Relaxed structures from a DFT study of the aqueous cleavage of the Si-O bond of SiF3-OSiH3 (a cluster model of SiO2) by water; 3 further explicit waters

They can include metastable forms and fragments. Learned potentials proposed many of the starting structures.

The reactants' complex (3 F, 11 H, 5 O and 2 Si atoms, singlet), relaxed in B3LYP-D4 in a continuum of water:
21
pbc="F F F"
F -0.654 -3.744 -0.346
Si -0.752 -2.153 -0.329
F -2.065 -1.855 0.508
F 0.522 -1.697 0.496
O -0.789 -1.658 -1.829
Si -0.869 -0.454 -2.976
O -0.509 0.393 2.714
O -0.86 0.684 -0.002
O 2.191 0.748 2.292
O 1.683 1.614 -0.263
H 0.323 0.411 -2.866
H -2.113 0.32 -2.793
H -0.882 -1.145 -4.284
H -0.941 1.117 3.191
H 1.244 0.646 2.56
H -1.516 1.338 -0.283
H -0.75 0.528 1.765
H 1.976 1.317 0.635
H 2.552 1.428 2.881
H 2.182 1.068 -0.888
H 0.026 1.093 -0.182

The products' complex (3 F, 11 H, 5 O and 2 Si atoms, singlet), relaxed in B3LYP-D4 in a continuum of water:
21
pbc="F F F"
F -2.251 -0.916 -2.61
Si -1.932 -0.374 -1.026
F -1.625 0.133 0.549
F -3.497 0.089 -0.881
O 1.288 1.379 -0.106
Si 1.271 2.847 0.667
O 0.144 -2.461 1.287
O -1.499 -1.938 -0.564
O -0.809 0.737 -1.586
O 2.062 -0.909 1.057
H 2.521 2.914 1.456
H 1.229 3.958 -0.316
H 0.098 2.963 1.57
H -0.552 -2.252 0.548
H 1.796 -0.058 0.61
H -0.279 -2.3 2.15
H 0.502 1.147 -0.679
H -0.663 0.73 -2.544
H 2.753 -1.299 0.498
H -1.526 -2.606 -1.266
H 0.97 -1.783 1.186

An intermediate (3 F, 11 H, 5 O and 2 Si atoms, singlet), relaxed in B3LYP-D4 in a continuum of water:
21
pbc="F F F"
F 0.943 2.835 0.372
Si 0.524 1.309 1.036
F 0.41 2.02 2.51
F 0.138 -0.178 1.732
O -0.852 1.245 0.084
Si -1.503 2.34 -0.984
O 2.162 -1.889 -0.307
O -1.913 -1.284 -0.14
O 1.975 0.657 0.51
O -0.078 -2.988 -0.272
H -2.745 1.711 -1.491
H -0.588 2.595 -2.12
H -1.839 3.612 -0.304
H -0.843 -2.264 -0.221
H 2.786 -2.348 0.277
H -2.417 -1.247 -0.968
H -0.149 -3.551 0.519
H 2.535 1.269 0.01
H 2.116 -0.951 0.026
H -1.537 -0.378 -0.013
H 0.874 -2.516 -0.257

An intermediate (3 F, 11 H, 5 O and 2 Si atoms, singlet), relaxed in B3LYP-D4 in a continuum of water:
21
pbc="F F F"
F -0.458 2.219 0.329
Si -1.346 0.868 0.83
F -2.039 -0.55 1.4
F -1.664 1.606 2.252
O -2.446 1.015 -0.386
Si -2.687 2.057 -1.645
O 0.109 -0.029 0.613
O 3.212 -1.85 0.134
O 0.591 -2.542 0.98
O 2.347 0.676 -0.205
H -3.898 1.592 -2.361
H -2.907 3.439 -1.156
H -1.531 2.039 -2.574
H 0.191 -1.024 0.791
H 2.783 -0.22 -0.174
H 2.346 -2.226 0.402
H 0.068 -3.154 0.435
H 2.345 0.941 -1.138
H 0.492 -2.862 1.892
H 3.469 -2.345 -0.659
H 1.025 0.354 0.241

An intermediate (3 F, 11 H, 5 O and 2 Si atoms, singlet), relaxed in B3LYP-D4 in a continuum of water:
21
pbc="F F F"
F -1.602 -3.595 1.205
Si -0.878 -2.311 0.44
F 0.603 -2.957 0.615
F -1.679 -2.615 -0.949
O 0.005 -0.961 -0.59
Si -0.53 -0.186 -1.996
O -1.187 1.459 1.256
O 2.057 -0.055 0.516
O 1.315 2.544 0.631
O -1.424 -1.205 1.499
H -0.368 -1.091 -3.152
H 0.331 1.007 -2.137
H -1.945 0.195 -1.815
H 0.885 -0.591 -0.145
H -0.329 1.871 1.008
H -1.834 1.826 0.634
H 1.92 0.925 0.565
H 1.371 3.024 -0.211
H 1.694 3.144 1.294
H 2.859 -0.189 -0.013
H -1.263 -0.237 1.345

An intermediate (3 F, 11 H, 5 O and 2 Si atoms, singlet), relaxed in B3LYP-D4 in a continuum of water:
21
pbc="F F F"
F 0.291 0.25 2.872
Si 0.207 -0.749 1.528
F -0.953 -1.748 2.204
F 1.456 -1.731 2.085
O -0.887 0.206 0.662
Si -1.641 1.637 0.865
O 0.234 -1.877 -0.01
O -0.541 -0.834 -2.321
O 1.305 1.119 -1.688
O 1.605 0.272 0.73
H -2.428 1.917 -0.362
H -2.571 1.613 2.025
H -0.674 2.748 1.067
H -0.064 -1.502 -0.891
H 1.035 -2.409 -0.152
H -0.412 -1.383 -3.112
H 0.929 2.013 -1.721
H 1.487 0.626 -0.22
H 0.604 0.524 -2.041
H -1.48 -0.586 -2.326
H 2.496 -0.105 0.806
